Relaxed surfaces of Mo3Ti8Ge4C9 (R-3m)

Miller indices refer to the conventional cell with roughly a = 3.1 Å, c = 104.5 Å. A slab's termination, or an adsorbate's site, needn't be the most stable one. Unless it was free, the lattice is the bulk crystal's, which may come from another functional.

A (0001) slab (9 C, 4 Ge, 3 Mo and 8 Ti atoms), relaxed in r2SCAN with the first 11 atoms held:
24
Lattice="3.0784 0 0 -1.5392 2.6659 0 0 0 47.1864" pbc="T T F"
Ge 0 0 5.855
Ti 0 1.777 8.113
C 1.539 0.889 9.187
Ti 0 0 10.521
C 0 1.777 11.725
Ti 1.539 0.889 12.928
C 0 0 14.26
Ti 0 1.777 15.341
Ge 1.539 0.889 17.35
Ge 1.539 0.889 19.774
Ti 0 0 21.808
C 0 1.777 22.87
Mo 1.539 0.889 24.162
C 0 0 25.43
Ti 0 1.777 26.705
C 1.539 0.889 27.905
Mo 0 0 29.174
C 0 1.777 30.451
Ti 1.539 0.889 31.668
C 0 0 32.931
Mo 0 1.777 34.2
C 1.539 0.889 35.499
Ti 0 0 36.552
Ge 0 1.777 38.841

A (0001) slab with F added as an adsorbate (36 C, 1 F, 16 Ge, 12 Mo and 32 Ti atoms), relaxed in r2SCAN with the first 52 atoms held:
97
Lattice="6.1567 0 0 -3.0784 5.3319 0 0 0 47.1864" pbc="T T F"
Ge 0 1.777 5.851
Ge 3.078 1.777 5.851
Ge -1.539 4.443 5.851
Ge 1.539 4.443 5.851
Ti 0 0 8.14
Ti 3.078 0 8.14
Ti -1.539 2.666 8.14
Ti 1.539 2.666 8.14
C 1.539 0.889 9.194
C 4.618 0.889 9.194
C 0 3.555 9.194
C 3.078 3.555 9.194
Mo 0 1.777 10.489
Mo 3.078 1.777 10.489
Mo -1.539 4.443 10.489
Mo 1.539 4.443 10.489
C 0 0 11.758
C 3.078 0 11.758
C -1.539 2.666 11.758
C 1.539 2.666 11.758
Ti 1.539 0.889 13.028
Ti 4.618 0.889 13.028
Ti 0 3.555 13.028
Ti 3.078 3.555 13.028
C 0 1.777 14.233
C 3.078 1.777 14.233
C -1.539 4.443 14.233
C 1.539 4.443 14.233
Mo 0 0 15.506
Mo 3.078 0 15.506
Mo -1.539 2.666 15.506
Mo 1.539 2.666 15.506
C 1.539 0.889 16.779
C 4.618 0.889 16.779
C 0 3.555 16.779
C 3.078 3.555 16.779
Ti 0 1.777 17.984
Ti 3.078 1.777 17.984
Ti -1.539 4.443 17.984
Ti 1.539 4.443 17.984
C 0 0 19.254
C 3.078 0 19.254
C -1.539 2.666 19.254
C 1.539 2.666 19.254
Mo 1.539 0.889 20.523
Mo 4.618 0.889 20.523
Mo 0 3.555 20.523
Mo 3.078 3.555 20.523
C 0 1.777 21.818
C 3.078 1.777 21.818
C -1.539 4.443 21.818
C 1.539 4.443 21.818
Ti 0 0 22.879
Ti 3.078 0 22.879
Ti -1.539 2.666 22.879
Ti 1.539 2.666 22.879
Ge 1.539 0.889 24.915
Ge 4.618 0.889 24.915
Ge 0 3.555 24.915
Ge 3.078 3.555 24.915
Ge 1.538 0.888 27.344
Ge 4.619 0.888 27.344
Ge 0 3.555 27.344
Ge 3.078 3.556 27.344
Ti 0 1.777 29.356
Ti 3.078 1.777 29.356
Ti -1.539 4.443 29.356
Ti 1.539 4.443 29.356
C 0 0 30.433
C 3.078 0 30.436
C -1.539 2.666 30.436
C 1.539 2.666 30.436
Ti 1.539 0.889 31.771
Ti 4.618 0.889 31.771
Ti 0 3.555 31.773
Ti 3.078 3.555 31.771
C 0 1.775 32.973
C 3.078 1.777 32.973
C -1.541 4.445 32.973
C 1.541 4.445 32.973
Ti 0 0 34.177
Ti 3.078 0.007 34.181
Ti 1.545 2.663 34.181
Ti 4.612 2.663 34.181
C 1.547 0.893 35.524
C 4.61 0.893 35.524
C 3.078 3.546 35.524
C 0 3.555 35.472
Ti 0 1.804 36.572
Ti -1.516 4.43 36.572
Ti 1.516 4.43 36.572
Ti 3.078 1.777 36.651
Ge 0 0 38.555
Ge -1.365 2.767 38.811
Ge 1.365 2.767 38.811
Ge 0 5.13 38.811
F 0 0 40.291

A (0001) slab with F added as an adsorbate (36 C, 1 F, 16 Ge, 12 Mo and 32 Ti atoms), relaxed in r2SCAN with the first 44 atoms held:
97
Lattice="6.1567 0 0 -3.0784 5.3319 0 0 0 47.1864" pbc="T T F"
Ge 0 0 5.855
Ge 3.078 0 5.855
Ge -1.539 2.666 5.855
Ge 1.539 2.666 5.855
Ti 0 1.777 8.113
Ti 3.078 1.777 8.113
Ti -1.539 4.443 8.113
Ti 1.539 4.443 8.113
C 1.539 0.889 9.187
C 4.618 0.889 9.187
C 0 3.555 9.187
C 3.078 3.555 9.187
Ti 0 0 10.521
Ti 3.078 0 10.521
Ti -1.539 2.666 10.521
Ti 1.539 2.666 10.521
C 0 1.777 11.725
C 3.078 1.777 11.725
C -1.539 4.443 11.725
C 1.539 4.443 11.725
Ti 1.539 0.889 12.928
Ti 4.618 0.889 12.928
Ti 0 3.555 12.928
Ti 3.078 3.555 12.928
C 0 0 14.26
C 3.078 0 14.26
C -1.539 2.666 14.26
C 1.539 2.666 14.26
Ti 0 1.777 15.341
Ti 3.078 1.777 15.341
Ti -1.539 4.443 15.341
Ti 1.539 4.443 15.341
Ge 1.539 0.889 17.35
Ge 4.618 0.889 17.35
Ge 0 3.555 17.35
Ge 3.078 3.555 17.35
Ge 1.539 0.889 19.774
Ge 4.618 0.889 19.774
Ge 0 3.555 19.774
Ge 3.078 3.555 19.774
Ti 0 0 21.808
Ti 3.078 0 21.808
Ti -1.539 2.666 21.808
Ti 1.539 2.666 21.808
C 0 1.777 22.843
C 3.078 1.774 22.879
C -1.537 4.445 22.879
C 1.537 4.445 22.879
Mo 1.487 0.919 24.173
Mo 4.669 0.919 24.173
Mo 0 3.495 24.173
Mo 3.078 3.555 24.151
C 0 0.008 25.444
C 3.078 0 25.41
C -1.532 2.662 25.444
C 1.532 2.662 25.444
Ti 3.078 1.79 26.695
Ti -1.55 4.437 26.695
Ti 1.55 4.437 26.695
Ti 0 1.777 26.777
C 1.544 0.886 27.931
C 4.613 0.886 27.931
C 0 3.56 27.931
C 3.078 3.555 27.861
Mo 3.078 0 29.16
Mo 1.624 2.715 29.199
Mo 4.533 2.715 29.199
Mo 3.078 5.234 29.199
C 0 1.777 30.435
C 3.078 1.782 30.48
C -1.543 4.441 30.48
C 1.543 4.441 30.48
Ti 1.544 0.886 31.658
Ti 4.613 0.886 31.658
Ti 0 3.56 31.658
Ti 3.078 3.555 31.734
C 3.078 0 32.932
C 0 0.008 32.953
C -1.533 2.662 32.953
C 1.533 2.662 32.953
Mo 3.078 1.732 34.223
Mo 0 1.777 34.191
Mo -1.5 4.466 34.223
Mo 1.5 4.466 34.223
C 1.55 0.882 35.533
C 4.606 0.882 35.533
C 0 3.568 35.533
C 3.078 3.555 35.458
Ti 3.078 0 36.631
Ti 1.562 2.679 36.553
Ti 4.595 2.679 36.553
Ti 3.078 5.305 36.553
Ge 0 1.777 38.527
Ge 3.078 1.964 38.859
Ge -1.701 4.35 38.859
Ge 1.701 4.35 38.859
F 0 1.777 40.266

A (0001) slab (36 C, 16 Ge, 12 Mo and 32 Ti atoms), relaxed in r2SCAN with the first 44 atoms held:
96
Lattice="6.1567 0 0 -3.0784 5.3319 0 0 0 47.1864" pbc="T T F"
Ge 0 0 5.855
Ge 3.078 0 5.855
Ge -1.539 2.666 5.855
Ge 1.539 2.666 5.855
Ti 0 1.777 8.113
Ti 3.078 1.777 8.113
Ti -1.539 4.443 8.113
Ti 1.539 4.443 8.113
C 1.539 0.889 9.187
C 4.618 0.889 9.187
C 0 3.555 9.187
C 3.078 3.555 9.187
Ti 0 0 10.521
Ti 3.078 0 10.521
Ti -1.539 2.666 10.521
Ti 1.539 2.666 10.521
C 0 1.777 11.725
C 3.078 1.777 11.725
C -1.539 4.443 11.725
C 1.539 4.443 11.725
Ti 1.539 0.889 12.928
Ti 4.618 0.889 12.928
Ti 0 3.555 12.928
Ti 3.078 3.555 12.928
C 0 0 14.26
C 3.078 0 14.26
C -1.539 2.666 14.26
C 1.539 2.666 14.26
Ti 0 1.777 15.341
Ti 3.078 1.777 15.341
Ti -1.539 4.443 15.341
Ti 1.539 4.443 15.341
Ge 1.539 0.889 17.35
Ge 4.618 0.889 17.35
Ge 0 3.555 17.35
Ge 3.078 3.555 17.35
Ge 1.539 0.889 19.774
Ge 4.618 0.889 19.774
Ge 0 3.555 19.774
Ge 3.078 3.555 19.774
Ti 0 0 21.808
Ti 3.078 0 21.808
Ti -1.539 2.666 21.808
Ti 1.539 2.666 21.808
C 0 1.777 22.842
C 3.078 1.774 22.879
C -1.537 4.445 22.879
C 1.537 4.445 22.879
Mo 1.486 0.919 24.173
Mo 4.671 0.919 24.173
Mo 0 3.493 24.173
Mo 3.078 3.555 24.151
C 0 0.008 25.444
C 3.078 0 25.409
C -1.532 2.662 25.444
C 1.532 2.662 25.444
Ti 3.078 1.789 26.695
Ti -1.549 4.437 26.695
Ti 1.549 4.437 26.695
Ti 0 1.777 26.773
C 1.544 0.886 27.929
C 4.613 0.886 27.929
C 0 3.56 27.929
C 3.078 3.555 27.865
Mo 3.078 0 29.157
Mo 1.618 2.712 29.197
Mo 4.538 2.712 29.197
Mo 3.078 5.24 29.197
C 0 1.777 30.434
C 3.078 1.783 30.477
C -1.544 4.44 30.477
C 1.544 4.44 30.477
Ti 1.545 0.885 31.659
Ti 4.612 0.885 31.659
Ti 0 3.561 31.659
Ti 3.078 3.555 31.74
C 3.078 0 32.924
C 0 0.009 32.95
C -1.531 2.661 32.95
C 1.531 2.661 32.95
Mo 3.078 1.722 34.224
Mo 0 1.777 34.177
Mo -1.491 4.471 34.224
Mo 1.491 4.471 34.224
C 1.555 0.88 35.529
C 4.602 0.88 35.529
C 0 3.572 35.529
C 3.078 3.555 35.469
Ti 1.541 2.667 36.537
Ti 4.616 2.667 36.537
Ti 3.078 5.33 36.537
Ti 3.078 0 36.648
Ge 3.078 1.983 38.808
Ge -1.717 4.34 38.808
Ge 1.717 4.34 38.808
Ge 0 1.777 38.938

A (0001) slab (36 C, 16 Ge, 12 Mo and 32 Ti atoms), relaxed in r2SCAN with the first 52 atoms held:
96
Lattice="6.1567 0 0 -3.0784 5.3319 0 0 0 47.1864" pbc="T T F"
Ge 0 1.777 5.851
Ge 3.078 1.777 5.851
Ge -1.539 4.443 5.851
Ge 1.539 4.443 5.851
Ti 0 0 8.14
Ti 3.078 0 8.14
Ti -1.539 2.666 8.14
Ti 1.539 2.666 8.14
C 1.539 0.889 9.194
C 4.618 0.889 9.194
C 0 3.555 9.194
C 3.078 3.555 9.194
Mo 0 1.777 10.489
Mo 3.078 1.777 10.489
Mo -1.539 4.443 10.489
Mo 1.539 4.443 10.489
C 0 0 11.758
C 3.078 0 11.758
C -1.539 2.666 11.758
C 1.539 2.666 11.758
Ti 1.539 0.889 13.028
Ti 4.618 0.889 13.028
Ti 0 3.555 13.028
Ti 3.078 3.555 13.028
C 0 1.777 14.233
C 3.078 1.777 14.233
C -1.539 4.443 14.233
C 1.539 4.443 14.233
Mo 0 0 15.506
Mo 3.078 0 15.506
Mo -1.539 2.666 15.506
Mo 1.539 2.666 15.506
C 1.539 0.889 16.779
C 4.618 0.889 16.779
C 0 3.555 16.779
C 3.078 3.555 16.779
Ti 0 1.777 17.984
Ti 3.078 1.777 17.984
Ti -1.539 4.443 17.984
Ti 1.539 4.443 17.984
C 0 0 19.254
C 3.078 0 19.254
C -1.539 2.666 19.254
C 1.539 2.666 19.254
Mo 1.539 0.889 20.523
Mo 4.618 0.889 20.523
Mo 0 3.555 20.523
Mo 3.078 3.555 20.523
C 0 1.777 21.818
C 3.078 1.777 21.818
C -1.539 4.443 21.818
C 1.539 4.443 21.818
Ti 0 0 22.88
Ti 3.078 0 22.879
Ti -1.539 2.666 22.879
Ti 1.539 2.666 22.879
Ge 1.538 0.888 24.916
Ge 4.618 0.888 24.916
Ge 0 3.555 24.914
Ge 3.078 3.555 24.916
Ge 1.537 0.887 27.346
Ge 4.62 0.887 27.346
Ge 0 3.555 27.344
Ge 3.078 3.557 27.346
Ti 0 1.778 29.357
Ti 3.078 1.777 29.356
Ti -1.539 4.443 29.357
Ti 1.539 4.443 29.357
C 0 0 30.434
C 3.078 0 30.437
C -1.54 2.666 30.437
C 1.54 2.666 30.437
Ti 1.54 0.889 31.771
Ti 4.617 0.889 31.771
Ti 0 3.555 31.775
Ti 3.078 3.554 31.771
C 0 1.775 32.973
C 3.078 1.777 32.973
C -1.541 4.444 32.973
C 1.541 4.444 32.973
Ti 0 0 34.17
Ti 3.078 0.007 34.182
Ti 1.546 2.662 34.182
Ti 4.611 2.662 34.182
C 1.55 0.895 35.522
C 4.607 0.895 35.522
C 3.078 3.542 35.522
C 0 3.555 35.491
Ti 0 1.776 36.564
Ti -1.54 4.444 36.564
Ti 1.54 4.444 36.564
Ti 3.078 1.777 36.663
Ge -1.352 2.774 38.777
Ge 1.352 2.774 38.777
Ge 0 5.116 38.777
Ge 0 0 38.989
